Relaxed point defects in Ca6SiO8 (Fm-3m)

Each is one defect in a periodic cell, named by the atoms that it adds and removes. Nearby atoms may have rearranged, and its site needn't be the most stable one. Unless it was free, the lattice is the bulk crystal's, which may come from another functional.

One O vacancy (Ca36O47Si6, charge +2), relaxed in r2SCAN:
89
Lattice="9.3233 -4.6616 4.6616 9.3233 4.6616 -4.6616 4.6616 9.3233 4.6616" pbc="T T T"
O 9.375 4.661 -2.908
O 11.656 6.961 -2.367
O 7.004 2.341 -2.342
Ca 6.949 4.657 -2.294
Ca 9.331 7.004 -2.327
Ca 11.669 9.336 -2.311
Ca 11.663 4.662 -2.148
O 9.331 1.869 -0.004
Ca 6.993 2.312 0.003
Ca 11.662 2.31 0.014
Ca 16.272 2.374 -0.003
O 4.641 2.789 0.001
O 13.979 2.805 -0.003
Si 4.675 4.677 0.005
O 6.537 4.655 0
O 12.094 4.663 0.027
Si 13.997 4.668 0.017
O 15.854 4.659 -0.009
O 13.98 6.516 -0.003
Ca 7.007 6.97 -0.015
Ca 11.669 7.016 0.021
O 9.328 7.456 -0.008
Si 9.338 9.316 -0.018
O 11.2 9.32 0.004
Ca 11.613 11.614 0.003
O 14.027 12.219 -0.002
O 9.333 -0.007 1.871
O 4.667 4.667 1.865
O 13.99 4.661 1.864
O 9.305 9.32 1.869
Ca 9.326 -2.317 2.316
Ca 6.991 0.001 2.32
Ca 11.663 0.016 2.305
Ca 4.676 2.33 2.336
O 6.995 2.326 2.324
Ca 9.329 2.324 2.331
O 11.663 2.328 2.331
Ca 13.986 2.345 2.338
O 16.334 2.314 2.318
Ca 7.008 4.638 2.304
Ca 11.653 4.663 2.338
Ca 16.315 4.665 2.323
Ca 4.669 6.986 2.317
Ca 9.338 6.984 2.33
O 11.657 6.997 2.333
Ca 13.99 6.99 2.335
O 16.325 6.989 2.331
Ca 18.647 6.982 2.315
Ca 11.655 9.318 2.347
Ca 16.324 9.307 2.35
Ca 9.33 11.65 2.332
Ca 13.989 11.638 2.344
O 16.314 11.69 2.292
O 6.994 7.027 2.361
O 4.64 -0.002 2.78
O 13.983 0.001 2.81
O 9.318 4.662 2.805
O 18.663 4.653 2.786
O 13.993 9.325 2.791
O 16.768 4.654 4.627
Ca 16.325 7.016 4.644
O 9.369 -2.897 4.66
Ca 11.66 -2.146 4.662
O 12.106 0.032 4.667
O 14.001 1.873 4.668
Ca 6.991 2.321 4.657
Ca 11.653 2.336 4.656
O 9.328 2.795 4.66
O 7.433 4.632 4.658
Si 9.335 4.642 4.653
O 11.193 4.669 4.661
O 9.301 6.54 4.661
O 18.645 6.51 4.659
Ca 6.999 6.807 4.659
Ca 11.654 7 4.657
O 13.995 7.45 4.666
O 12.124 9.321 4.662
Si 13.986 9.321 4.662
O 15.868 9.321 4.661
O 21.308 9.323 4.66
Si 23.004 9.323 4.661
O 9.318 4.662 6.517
Ca 16.326 4.659 6.805
Ca 11.609 4.663 6.947
O 11.673 2.342 7.007
Ca 9.329 6.995 6.987
O 11.669 6.979 7.003
O 16.32 6.954 7.029
O 14.041 4.661 7.568

One O vacancy (Ca36O47Si6, charge +1, atomic moments summing to 0.2 μB), loosely relaxed in r2SCAN:
89
Lattice="9.3233 -4.6616 4.6616 9.3233 4.6616 -4.6616 4.6616 9.3233 4.6616" pbc="T T T"
O 9.342 4.661 -2.886
O 7.001 2.336 -2.336
Ca 11.687 4.662 -2.269
O 11.65 6.981 -2.346
O 13.993 4.66 -1.836
O 9.328 1.871 -0.003
Ca 6.995 2.318 0.005
Ca 11.663 2.318 0.006
Ca 16.272 2.371 -0.001
O 4.669 2.827 0.001
O 13.983 2.792 0.002
Si 4.671 4.671 0.003
O 6.545 4.665 0.001
O 12.1 4.663 -0.001
Si 13.992 4.667 0.011
O 15.866 4.665 0.006
O 13.985 6.529 0.004
Ca 7.004 6.983 -0.007
Ca 11.663 7.004 0.007
Ca 16.312 6.994 0
O 9.328 7.449 -0.009
Si 9.332 9.317 -0.011
O 11.206 9.319 -0.006
O 14.003 12.206 -0.001
O 9.331 9.32 1.833
O 9.329 -0.004 1.872
O 4.666 4.668 1.871
O 13.986 4.662 1.865
O 18.645 9.318 1.866
Ca 9.331 -2.322 2.321
Ca 6.997 0.002 2.328
Ca 11.662 0.008 2.314
Ca 4.665 2.318 2.323
O 6.993 2.327 2.328
Ca 9.327 2.325 2.33
O 11.657 2.328 2.33
Ca 13.98 2.34 2.336
O 16.323 2.322 2.323
Ca 18.651 2.339 2.331
Ca 2.341 4.666 2.338
Ca 7.001 4.652 2.317
Ca 11.649 4.66 2.327
Ca 16.313 4.665 2.336
Ca 4.668 6.988 2.322
O 6.989 7.004 2.339
Ca 9.327 6.998 2.341
O 11.656 6.994 2.331
Ca 13.99 6.991 2.334
O 16.32 6.991 2.332
Ca 18.643 6.985 2.319
Ca 11.657 9.317 2.341
Ca 16.325 9.314 2.341
Ca 9.322 11.636 2.347
Ca 13.995 11.643 2.339
O 16.313 11.665 2.317
Ca 16.271 0 2.364
O 13.983 0.004 2.795
O 9.323 4.655 2.792
O 18.652 4.656 2.791
O 13.99 9.324 2.79
O 9.344 -2.884 4.659
Ca 11.685 -2.27 4.66
O 12.105 0 4.663
O 13.991 1.869 4.665
Ca 11.651 2.322 4.655
O 9.324 2.794 4.658
Si 9.332 4.648 4.653
O 7.44 4.66 4.658
O 11.206 4.653 4.656
O 16.766 4.658 4.659
O 9.331 6.495 4.66
O 18.645 6.525 4.656
Ca 7.026 6.928 4.659
Ca 11.658 6.994 4.657
Ca 16.324 7.007 4.651
Ca 20.933 6.956 4.66
O 13.991 7.449 4.664
O 12.128 9.32 4.662
Si 13.989 9.322 4.661
O 15.86 9.322 4.66
O 21.309 9.323 4.659
Si 23.024 9.323 4.659
Ca 16.348 4.66 6.93
O 11.664 2.337 6.999
Ca 11.609 4.661 6.951
Ca 9.322 7.007 6.975
O 11.664 6.985 6.997
O 16.316 6.98 7.002
O 14.006 4.661 7.544

One Ca vacancy (Ca35O48Si6, charge -2), relaxed in r2SCAN:
89
Lattice="9.3233 -4.6616 4.6616 9.3233 4.6616 -4.6616 4.6616 9.3233 4.6616" pbc="T T T"
O 9.324 4.528 -2.897
O 7.009 2.339 -2.324
Ca 4.664 2.365 -2.3
Ca 13.987 2.358 -2.308
Ca 7.114 4.735 -2.331
Ca 11.53 4.737 -2.331
O 11.783 6.991 -2.333
O 13.986 4.66 -1.861
Ca 7.114 6.989 -0.076
Ca 11.531 6.99 -0.08
O 13.99 12.044 -0.067
O 9.325 1.867 -0.01
Ca 6.989 2.342 -0.014
Ca 11.655 2.343 -0.012
O 4.662 2.808 0.001
O 13.984 2.804 -0.006
O 6.568 4.659 -0.001
O 12.086 4.661 -0.001
Si 13.986 4.662 -0.003
O 15.886 4.664 -0.005
O 13.987 6.52 -0.001
Ca 16.316 6.981 0.005
O 11.217 9.352 0.028
Ca 16.44 2.333 0.074
O 9.325 7.556 0.131
O 9.324 -0.007 1.863
O 4.661 4.658 1.851
O 13.985 4.664 1.856
O 9.328 9.387 1.942
O 11.642 -2.319 2.336
Ca 6.992 -0.009 2.339
Ca 11.659 -0.01 2.338
Ca 4.669 2.332 2.326
O 7.017 2.328 2.329
Ca 9.326 2.331 2.327
O 11.634 2.333 2.326
Ca 13.983 2.33 2.328
O 16.19 2.332 2.326
Ca 16.441 4.585 2.324
Ca 20.857 4.588 2.324
Ca 6.989 4.671 2.316
Ca 11.655 4.669 2.316
O 7.008 6.981 2.319
O 11.655 6.99 2.329
Ca 13.987 6.966 2.3
O 16.318 6.993 2.325
Ca 6.994 9.323 2.329
Ca 11.651 9.325 2.316
Ca 16.317 9.322 2.327
Ca 13.985 11.622 2.285
O 16.317 11.652 2.33
Ca 9.323 7.035 2.36
Ca 18.65 7.025 2.368
O 13.986 0.005 2.805
O 9.325 4.668 2.792
O 13.99 9.308 2.788
O 18.647 4.796 2.889
O 9.323 -2.894 4.523
O 13.981 7.452 4.642
O 6.557 9.292 4.631
O 21.414 9.295 4.626
Ca 11.534 -2.327 4.732
O 12.081 0.004 4.655
Si 13.986 0 4.658
O 13.986 1.854 4.653
Ca 11.659 2.32 4.668
O 9.324 2.794 4.664
O 7.454 4.66 4.659
Si 9.325 4.666 4.663
O 11.195 4.663 4.657
O 16.758 4.694 4.687
Si 18.646 4.681 4.677
O 9.329 6.531 4.673
O 18.643 6.604 4.721
Ca 6.99 7.004 4.656
Ca 11.655 6.993 4.659
Ca 16.32 6.983 4.66
Ca 20.978 6.993 4.658
O 12.117 9.322 4.66
Si 13.986 9.318 4.653
O 15.856 9.325 4.656
O 9.32 4.677 6.528
O 11.641 2.322 6.977
Ca 13.986 2.297 6.954
Ca 11.658 4.659 7
O 11.657 6.995 6.988
Ca 13.99 6.951 6.956
O 13.981 4.599 7.38
Si 13.986 4.642 9.299

One Ca vacancy (Ca35O48Si6, charge -1, atomic moments summing to 0.9 μB), loosely relaxed in r2SCAN:
89
Lattice="9.3233 -4.6616 4.6616 9.3233 4.6616 -4.6616 4.6616 9.3233 4.6616" pbc="T T T"
O 9.324 4.546 -2.92
O 7.007 2.339 -2.326
O 11.65 2.334 -2.333
Ca 13.99 2.357 -2.31
Ca 7.094 4.726 -2.329
Ca 11.555 4.731 -2.327
O 11.769 6.993 -2.334
O 13.983 4.659 -1.86
Ca 7.079 6.988 -0.069
Ca 11.568 6.987 -0.072
O 13.99 12.072 -0.054
O 9.326 1.867 -0.01
Ca 6.991 2.34 -0.01
Ca 11.659 2.341 -0.009
O 4.659 2.809 -0.001
O 13.988 2.797 -0.006
O 6.562 4.659 -0.002
O 12.091 4.66 0
Si 13.988 4.656 -0.001
O 15.884 4.665 -0.007
O 13.987 6.516 0
Ca 16.312 6.986 0.004
O 11.215 9.35 0.026
Ca 16.416 2.337 0.063
O 9.324 7.577 0.109
O 4.663 4.659 1.847
O 9.322 -0.006 1.865
O 13.984 4.666 1.859
O 18.644 9.336 1.872
O 9.328 9.368 1.912
O 7.005 -2.33 2.33
O 11.644 -2.323 2.339
Ca 6.986 -0.009 2.334
Ca 11.656 -0.009 2.337
Ca 4.667 2.328 2.33
O 7.012 2.327 2.33
Ca 9.324 2.331 2.325
O 11.636 2.331 2.326
Ca 13.981 2.335 2.325
O 16.201 2.33 2.325
Ca 16.402 4.592 2.322
Ca 20.891 4.598 2.321
Ca 6.992 4.668 2.318
Ca 11.658 4.666 2.319
Ca 4.666 6.955 2.288
O 7.006 6.982 2.317
O 11.65 6.989 2.325
Ca 13.989 6.971 2.304
O 16.327 6.99 2.328
Ca 18.657 7.04 2.33
Ca 11.659 9.321 2.321
Ca 16.315 9.323 2.326
Ca 13.984 11.618 2.315
Ca 13.987 -2.289 2.367
Ca 9.321 6.998 2.376
O 13.988 0.004 2.801
O 9.326 4.665 2.793
O 13.99 9.315 2.786
O 18.646 4.774 2.911
O 9.323 -2.913 4.54
O 13.981 7.448 4.649
O 6.552 9.296 4.633
O 21.416 9.299 4.629
Ca 11.553 -2.324 4.725
O 12.086 0.003 4.654
Si 13.985 0.001 4.655
O 13.984 1.855 4.654
Ca 11.656 2.321 4.667
O 9.322 2.793 4.661
O 7.462 4.662 4.66
Si 9.326 4.664 4.663
O 11.192 4.663 4.658
O 16.753 4.691 4.684
Si 18.645 4.707 4.703
O 9.327 6.534 4.672
O 18.643 6.578 4.701
Ca 6.995 7.001 4.656
Ca 11.653 6.994 4.659
Ca 16.309 6.984 4.661
Ca 20.981 6.995 4.657
O 12.125 9.323 4.659
Si 13.989 9.319 4.656
O 15.854 9.324 4.656
O 11.647 2.323 6.981
Ca 11.653 4.662 6.998
Ca 16.312 4.659 6.989
Ca 13.992 6.98 6.951
O 13.98 4.612 7.405
Si 13.984 4.62 9.276

One Si vacancy (Ca36O48Si5, charge -4), loosely relaxed in r2SCAN:
89
Lattice="9.3233 -4.6616 4.6616 9.3233 4.6616 -4.6616 4.6616 9.3233 4.6616" pbc="T T T"
Ca 7.029 4.659 -2.365
Ca 11.618 4.66 -2.375
Ca 9.322 6.954 -2.367
O 6.985 2.316 -2.317
O 11.666 7 -2.319
O 9.331 4.658 -2.07
O 14.001 4.666 -1.837
O 7.422 -0.002 0.001
O 9.325 1.839 0.007
Ca 16.348 2.284 0
Ca 7.021 2.367 -0.019
Ca 11.623 2.358 -0.018
O 4.677 2.803 -0.008
O 13.967 2.823 0.006
Si 4.661 4.658 -0.003
O 6.516 4.664 0.015
O 12.146 4.676 0.027
Si 13.984 4.661 0.001
O 15.822 4.687 0.016
O 13.976 6.567 0.008
Ca 6.992 6.99 -0.001
Ca 11.602 6.967 -0.021
O 9.313 7.469 0.018
Si 9.322 9.324 0.001
O 11.178 9.306 -0.005
O 13.993 11.392 0.002
Ca 11.691 11.686 0.001
O 9.321 0.006 1.839
O 4.651 4.641 1.852
O 13.992 4.668 1.907
O 9.339 9.33 1.855
Ca 4.642 2.292 2.282
O 6.993 2.325 2.332
Ca 9.322 2.333 2.334
O 11.651 2.332 2.326
Ca 14.002 2.28 2.293
O 16.301 2.342 2.339
Ca 16.366 4.64 2.306
Ca 2.33 4.66 2.33
Ca 11.653 4.66 2.331
O 7.005 6.978 2.321
O 11.655 6.989 2.335
Ca 13.984 6.987 2.327
O 16.313 6.995 2.328
Ca 11.683 9.34 2.293
Ca 16.285 9.338 2.302
O 16.334 11.636 2.346
Ca 9.323 11.653 2.33
Ca 13.986 11.701 2.282
Ca 7.023 -0.019 2.359
Ca 11.624 -0.02 2.368
Ca 6.94 4.68 2.354
Ca 4.662 7.027 2.367
Ca 9.304 7.04 2.367
Ca 18.664 7.028 2.379
O 13.968 -0.01 2.804
O 9.314 4.652 2.755
O 18.655 4.678 2.808
O 13.987 9.314 2.822
O 13.993 1.851 4.642
O 7.485 4.633 4.645
O 11.162 4.643 4.635
O 16.79 4.655 4.645
Ca 11.615 -2.365 4.66
O 9.313 -2.072 4.659
O 12.128 0.014 4.665
Ca 6.992 2.329 4.661
Ca 11.705 2.353 4.681
O 9.331 2.752 4.653
Si 9.324 4.659 4.661
O 9.339 6.497 4.655
O 18.63 6.517 4.669
Ca 6.958 7.034 4.66
Ca 11.685 6.963 4.679
Ca 16.286 6.953 4.679
O 13.983 7.482 4.653
O 7.241 9.321 4.662
Si 13.985 9.322 4.661
O 15.887 9.322 4.66
O 20.726 9.323 4.66
O 9.307 4.653 6.499
O 13.975 4.662 6.731
O 11.64 2.32 6.979
Ca 11.687 4.66 7.037
Ca 16.277 4.661 7.024
Ca 13.984 6.943 7.04
Ca 9.323 6.99 6.992
O 11.635 7.006 6.977
O 16.323 7.005 6.978

One Si vacancy (Ca36O48Si5, charge -3, atomic moments summing to 0.8 μB), relaxed in r2SCAN:
89
Lattice="9.3233 -4.6616 4.6616 9.3233 4.6616 -4.6616 4.6616 9.3233 4.6616" pbc="T T T"
Ca 11.63 4.658 -2.354
O 6.987 2.316 -2.317
Ca 7.016 4.659 -2.347
O 11.666 6.997 -2.322
O 9.328 4.658 -2.084
O 13.997 4.665 -1.841
Si 9.324 -0.001 0
O 9.324 1.843 0.007
Ca 11.631 2.348 -0.012
Ca 16.338 2.307 -0.003
Ca 7.014 2.357 -0.01
O 4.673 2.802 -0.007
O 13.971 2.817 0.005
O 6.517 4.663 0.014
O 12.142 4.673 0.023
Si 13.985 4.661 0.002
O 15.827 4.684 0.013
O 13.977 6.56 0.007
Ca 6.992 6.991 -0.001
Ca 11.613 6.972 -0.016
O 9.315 7.467 0.015
Si 9.321 9.323 0
O 11.178 9.307 -0.004
O 13.99 11.403 0.001
Ca 11.679 11.666 0.002
O 9.321 0.006 1.844
O 4.653 4.644 1.853
O 13.991 4.666 1.902
O 9.334 9.328 1.858
Ca 4.649 2.301 2.294
O 6.994 2.328 2.335
Ca 9.321 2.332 2.335
O 11.65 2.334 2.327
Ca 13.995 2.292 2.302
O 16.302 2.34 2.336
Ca 18.646 2.308 2.306
Ca 16.356 4.646 2.312
Ca 2.329 4.66 2.33
Ca 6.951 4.676 2.349
Ca 11.654 4.661 2.331
O 7.005 6.981 2.323
O 11.657 6.988 2.332
Ca 13.985 6.987 2.327
O 16.312 6.994 2.327
Ca 11.675 9.332 2.302
Ca 16.292 9.332 2.31
O 16.332 11.637 2.345
Ca 9.324 11.652 2.33
Ca 13.987 11.682 2.298
Ca 9.323 -2.363 2.362
Ca 7.015 -0.01 2.351
Ca 11.631 -0.012 2.359
Ca 4.663 7.012 2.354
Ca 9.311 7.027 2.359
Ca 18.657 7.018 2.367
O 13.971 -0.008 2.801
O 9.316 4.653 2.761
O 18.653 4.676 2.806
O 13.986 9.314 2.818
O 13.992 1.854 4.645
O 7.482 4.636 4.648
O 11.167 4.647 4.637
O 16.788 4.657 4.647
Ca 11.626 -2.347 4.659
O 9.315 -2.082 4.659
O 12.127 0.013 4.664
Si 13.984 -0.002 4.659
Ca 6.992 2.329 4.661
Ca 11.694 2.347 4.676
O 9.33 2.758 4.655
Si 9.324 4.658 4.66
O 9.336 6.501 4.655
O 18.632 6.519 4.668
Ca 6.967 7.012 4.662
Ca 11.677 6.971 4.67
Ca 16.292 6.962 4.671
O 13.983 7.478 4.654
O 7.223 9.32 4.663
O 12.088 9.322 4.662
O 15.884 9.322 4.661
O 20.745 9.322 4.66
O 9.309 4.653 6.504
O 13.976 4.661 6.744
O 11.642 2.324 6.982
Ca 11.675 4.664 7.015
Ca 16.289 4.661 7.007
Ca 9.324 6.99 6.992
O 11.639 7.007 6.976
O 16.323 7.004 6.977

One interstitial O atom (Ca36O49Si6, charge -2), loosely relaxed in r2SCAN:
91
Lattice="9.3233 -4.6616 4.6616 9.3233 4.6616 -4.6616 4.6616 9.3233 4.6616" pbc="T T T"
O 9.255 4.725 -3.023
Ca 4.673 2.346 -2.321
O 6.993 2.35 -2.315
Ca 13.96 2.366 -2.298
Ca 7.039 4.672 -2.301
Ca 9.32 6.935 -2.291
O 11.64 6.997 -2.317
Ca 11.648 9.321 -2.328
Ca 9.335 2.536 -2.13
Ca 11.455 4.653 -2.131
O 9.853 4.139 -0.534
O 13.972 12.113 -0.051
Ca 2.319 2.309 0.009
Ca 16.333 2.321 -0.006
Ca 7.037 2.365 0.009
Ca 11.453 2.534 -0.01
O 4.656 2.787 0.001
O 14.032 2.794 0.011
O 6.468 4.678 0.01
Si 14.058 4.667 0.009
O 15.886 4.679 0.016
O 14.059 6.605 0.01
Ca 6.995 6.986 -0.002
Ca 11.632 6.953 0.009
O 9.318 7.516 0.014
Si 9.339 9.33 0.009
O 11.207 9.329 0.005
Ca 11.686 11.667 0.016
O 9.256 1.649 0.065
O 12.342 4.734 0.072
O 9.319 -0.063 1.938
O 4.643 4.666 1.882
O 9.33 9.34 1.886
O 14.062 4.668 1.954
Ca 7.011 0.004 2.323
Ca 11.643 0.015 2.301
Ca 4.652 2.297 2.331
O 11.64 2.347 2.33
Ca 13.973 2.336 2.291
O 16.323 2.327 2.341
O 6.998 2.352 2.327
Ca 9.318 2.369 2.28
Ca 6.984 4.677 2.332
Ca 11.623 4.668 2.285
Ca 16.349 4.661 2.338
O 6.989 7 2.322
Ca 9.314 6.991 2.327
O 11.641 6.989 2.325
Ca 13.991 6.974 2.322
O 16.331 6.997 2.341
Ca 18.647 7.005 2.337
Ca 11.691 9.338 2.335
O 16.326 11.645 2.32
Ca 16.286 9.351 2.36
O 4.708 0.015 2.8
O 13.982 0.006 2.783
O 9.303 4.677 2.848
O 18.659 4.666 2.79
O 13.977 9.284 2.793
O 9.319 -2.725 4.592
Ca 11.641 2.334 4.648
O 6.53 9.334 4.611
O 21.358 9.33 4.586
O 12.12 0.001 4.656
Si 13.975 -0.001 4.658
O 13.97 1.89 4.652
Ca 7.017 2.352 4.668
O 9.322 2.787 4.662
O 7.436 4.672 4.672
Si 9.305 4.679 4.667
O 11.193 4.661 4.653
O 16.771 4.672 4.666
O 9.312 6.548 4.671
O 18.656 6.529 4.666
Ca 6.963 7.022 4.689
Ca 11.63 6.977 4.661
Ca 16.325 6.99 4.661
O 13.975 7.43 4.664
O 12.04 9.258 4.667
Si 13.981 9.258 4.659
O 15.861 9.281 4.671
O 9.313 4.667 6.52
O 11.648 2.331 6.986
Ca 13.976 2.329 6.974
Ca 11.626 4.673 6.972
Ca 16.327 4.67 6.985
O 11.645 6.994 6.986
Ca 13.985 6.986 6.98
O 16.33 6.994 6.989
O 13.972 4.664 7.418
Si 13.977 4.667 9.25

One interstitial O atom (Ca36O49Si6, charge -1, atomic moments summing to 0.8 μB), loosely relaxed in r2SCAN:
91
Lattice="9.3233 -4.6616 4.6616 9.3233 4.6616 -4.6616 4.6616 9.3233 4.6616" pbc="T T T"
O 9.265 4.685 -3.009
Ca 4.672 2.341 -2.317
O 7.001 2.344 -2.319
O 11.655 2.336 -2.323
Ca 13.973 2.345 -2.31
Ca 7.045 4.661 -2.276
O 11.652 6.988 -2.322
Ca 11.637 9.312 -2.318
Ca 9.329 2.458 -2.223
Ca 11.565 4.664 -2.241
Ca 9.334 6.888 -2.241
O 13.986 4.663 -1.859
O 9.593 4.537 -0.859
O 7.428 -0.011 0.011
Si 9.322 -0.004 0.01
O 11.21 -0.001 0.011
Ca 2.313 2.32 0.007
Ca 16.334 2.315 0.006
Ca 7.012 2.351 0.012
Ca 11.589 2.405 0.006
O 4.653 2.782 0.008
O 13.999 2.779 0.016
Si 4.652 4.656 0.009
O 6.468 4.664 0.026
Si 14.009 4.661 0.022
O 15.86 4.663 0.011
O 14.005 6.561 0.017
Ca 11.62 6.948 0.01
Ca 7.003 6.98 0.01
Ca 16.313 7 0.011
O 9.316 7.524 0.037
Si 9.334 9.332 0.013
O 11.208 9.326 0.01
Ca 11.675 11.662 0.007
O 13.981 12.099 -0.043
O 9.31 1.78 0.053
O 12.232 4.671 0.063
O 9.323 -0.023 1.906
O 4.642 4.657 1.889
O 14.028 4.66 1.921
O 9.332 9.345 1.897
O 18.638 9.326 1.866
O 11.66 -2.324 2.328
Ca 6.989 -0.002 2.338
Ca 11.658 0.006 2.323
Ca 4.652 2.316 2.339
O 6.995 2.334 2.34
Ca 9.324 2.33 2.342
O 11.653 2.339 2.335
Ca 13.996 2.32 2.324
O 16.331 2.32 2.345
Ca 6.989 4.664 2.335
Ca 11.669 4.665 2.35
Ca 16.343 4.652 2.34
Ca 4.656 6.978 2.32
O 6.996 6.992 2.333
Ca 9.326 6.996 2.338
O 11.657 6.994 2.337
Ca 13.995 6.993 2.334
O 16.326 7 2.339
Ca 18.65 6.996 2.342
Ca 7.008 9.331 2.325
Ca 11.68 9.34 2.329
Ca 16.297 9.345 2.341
O 13.987 -0.001 2.793
O 9.323 4.661 2.813
O 18.651 4.657 2.8
O 13.987 9.334 2.803
O 9.319 -2.764 4.605
O 6.543 9.325 4.626
O 21.39 9.323 4.595
O 12.115 -0.001 4.663
O 13.974 1.884 4.663
Ca 11.651 2.323 4.664
O 9.321 2.786 4.67
O 7.45 4.664 4.664
Si 9.314 4.669 4.668
O 11.193 4.662 4.663
O 16.766 4.675 4.67
O 9.318 6.535 4.668
O 18.654 6.533 4.668
Ca 6.972 7.006 4.678
Ca 11.642 7.005 4.665
Ca 16.322 6.996 4.665
O 13.985 7.46 4.661
O 11.647 2.325 6.987
Ca 11.637 4.662 6.977
O 11.647 6.995 6.988
Ca 13.985 6.998 6.981
O 13.983 4.659 7.416
Si 13.985 4.66 9.233

One interstitial Ca atom (Ca37O48Si6, charge +2), loosely relaxed in r2SCAN:
91
Lattice="9.3233 -4.6616 4.6616 9.3233 4.6616 -4.6616 4.6616 9.3233 4.6616" pbc="T T T"
O 11.676 7.018 -2.358
Ca 4.669 2.367 -2.304
Ca 9.328 2.352 -2.312
Ca 13.98 2.356 -2.304
Ca 7.017 4.667 -2.307
O 9.338 4.666 -2.305
Ca 11.651 4.662 -2.327
Ca 9.329 6.978 -2.318
O 14.004 4.662 -1.812
Ca 2.302 2.303 0
Ca 11.651 2.339 -0.002
Ca 16.341 2.313 0.004
Ca 7.017 2.357 -0.002
O 9.337 2.372 0.002
O 4.635 2.869 -0.002
O 14.005 2.853 -0.001
O 7.067 4.667 0
Ca 9.358 4.668 0.009
O 11.716 4.663 0.001
Si 14.181 4.66 -0.003
O 15.961 4.66 -0.004
O 14.006 6.47 -0.005
Ca 7.013 6.971 -0.005
O 9.339 6.977 0
Ca 11.653 6.989 -0.003
O 11.134 9.35 0.004
Ca 11.685 11.686 0.007
O 13.991 12.18 -0.023
O 9.318 -0.025 1.783
O 4.632 4.662 1.791
O 14.007 4.658 1.805
O 9.331 9.348 1.804
O 18.64 9.33 1.968
Ca 7.013 0.004 2.309
Ca 11.623 0.005 2.299
Ca 4.664 2.332 2.325
O 6.974 2.308 2.347
Ca 9.323 2.343 2.312
Ca 13.987 2.329 2.328
O 16.299 2.353 2.307
Ca 7.008 4.662 2.307
O 9.335 4.663 2.346
Ca 11.656 4.661 2.322
Ca 16.343 4.654 2.344
O 6.971 7.015 2.343
Ca 9.326 6.983 2.314
O 11.679 7.014 2.35
Ca 13.983 6.959 2.297
O 16.32 6.991 2.33
Ca 18.645 7.002 2.329
Ca 7.023 9.315 2.298
Ca 11.657 9.327 2.331
Ca 16.289 9.33 2.348
O 11.635 11.639 2.309
O 16.338 11.631 2.308
O 11.675 2.307 2.35
Ca 20.949 4.66 2.355
O 13.958 0.003 2.865
O 18.654 4.685 2.87
O 13.981 9.302 2.855
O 9.33 -2.873 4.637
Si 13.974 9.087 4.647
O 6.47 9.318 4.634
O 21.523 9.322 4.643
O 11.974 0.001 4.657
Si 13.724 0.001 4.658
O 13.956 1.793 4.656
Ca 7.015 2.348 4.651
Ca 11.621 2.358 4.652
O 9.317 2.868 4.674
O 7.512 4.666 4.671
O 11.118 4.665 4.676
O 16.863 4.679 4.66
Si 18.661 4.889 4.67
O 9.318 6.473 4.674
O 18.653 6.649 4.666
Ca 6.993 6.99 4.656
Ca 11.623 6.966 4.651
Ca 16.318 6.988 4.657
O 13.979 7.333 4.65
O 12.182 9.305 4.654
O 15.773 9.298 4.654
Si 9.311 4.673 4.859
O 11.651 2.336 6.99
Ca 13.99 2.303 6.954
Ca 11.649 4.663 6.989
O 11.658 6.988 6.989
Ca 13.984 6.985 6.985
O 16.314 6.993 6.985
O 13.99 4.654 7.333
Si 13.997 4.65 9.093

One interstitial Ca atom (Ca37O48Si6, charge +3, atomic moments summing to 0.9 μB), relaxed in r2SCAN:
91
Lattice="9.3233 -4.6616 4.6616 9.3233 4.6616 -4.6616 4.6616 9.3233 4.6616" pbc="T T T"
O 11.678 7.015 -2.355
Ca 9.324 2.342 -2.324
Ca 13.984 2.362 -2.299
Ca 6.998 4.664 -2.336
O 9.324 4.669 -2.282
Ca 11.65 4.664 -2.332
Ca 9.329 6.989 -2.33
O 14.01 4.665 -1.789
Ca 6.998 2.328 -0.003
Ca 11.65 2.333 0.001
Ca 16.353 2.305 0
O 9.321 2.378 0.004
O 4.637 2.873 -0.002
O 14.01 2.877 0.001
O 7.062 4.658 -0.007
Ca 9.327 4.661 -0.001
O 11.594 4.666 0.002
Si 14.266 4.664 -0.001
O 16.007 4.662 -0.002
O 14.014 6.452 -0.004
O 9.332 6.943 -0.01
Ca 7.003 6.991 -0.007
Ca 11.654 6.997 -0.003
O 11.131 9.348 0.003
Ca 11.688 11.686 0.003
O 13.995 12.186 -0.02
O 9.317 -0.024 1.778
O 4.641 4.66 1.783
O 14.014 4.66 1.786
O 9.334 9.341 1.796
O 18.641 9.336 1.993
Ca 7.025 0.001 2.3
Ca 11.62 0.004 2.3
Ca 4.664 2.332 2.328
O 6.974 2.31 2.349
Ca 9.322 2.335 2.324
O 11.675 2.311 2.349
Ca 13.987 2.331 2.328
O 16.299 2.352 2.306
Ca 7.002 4.66 2.326
O 9.328 4.655 2.282
Ca 11.655 4.66 2.33
O 6.975 7.01 2.342
Ca 9.328 6.983 2.317
O 11.679 7.008 2.346
Ca 13.985 6.959 2.298
O 16.321 6.994 2.331
Ca 18.649 7.003 2.336
Ca 7.027 9.317 2.298
Ca 11.657 9.324 2.327
O 11.634 11.64 2.309
O 16.338 11.638 2.314
Ca 13.989 -2.295 2.357
Ca 16.355 4.659 2.354
Ca 20.949 4.662 2.355
Ca 16.287 9.331 2.356
O 13.961 0.003 2.87
O 18.657 4.688 2.877
O 13.979 9.308 2.858
O 9.332 -2.88 4.633
O 13.98 7.328 4.647
Si 13.971 9.076 4.646
O 6.466 9.318 4.638
O 21.53 9.321 4.638
Ca 11.624 -2.357 4.659
O 11.966 0.002 4.657
Si 13.706 -0.001 4.657
O 13.965 1.786 4.655
Ca 7.027 2.358 4.657
Ca 11.621 2.359 4.655
O 9.319 2.881 4.683
O 7.524 4.669 4.678
O 11.107 4.666 4.678
O 16.871 4.679 4.662
Si 18.665 4.912 4.67
O 9.318 6.463 4.674
O 18.656 6.66 4.669
Ca 6.995 6.994 4.659
Ca 11.626 6.963 4.652
Ca 16.318 6.994 4.658
O 12.182 9.301 4.652
O 15.766 9.307 4.655
Si 9.313 4.674 4.906
O 11.655 2.336 6.989
Ca 13.99 2.301 6.954
Ca 11.656 4.662 6.989
O 11.658 6.989 6.99
Ca 13.986 6.985 6.98
O 16.315 6.993 6.985
O 13.995 4.651 7.322
Si 14 4.65 9.069
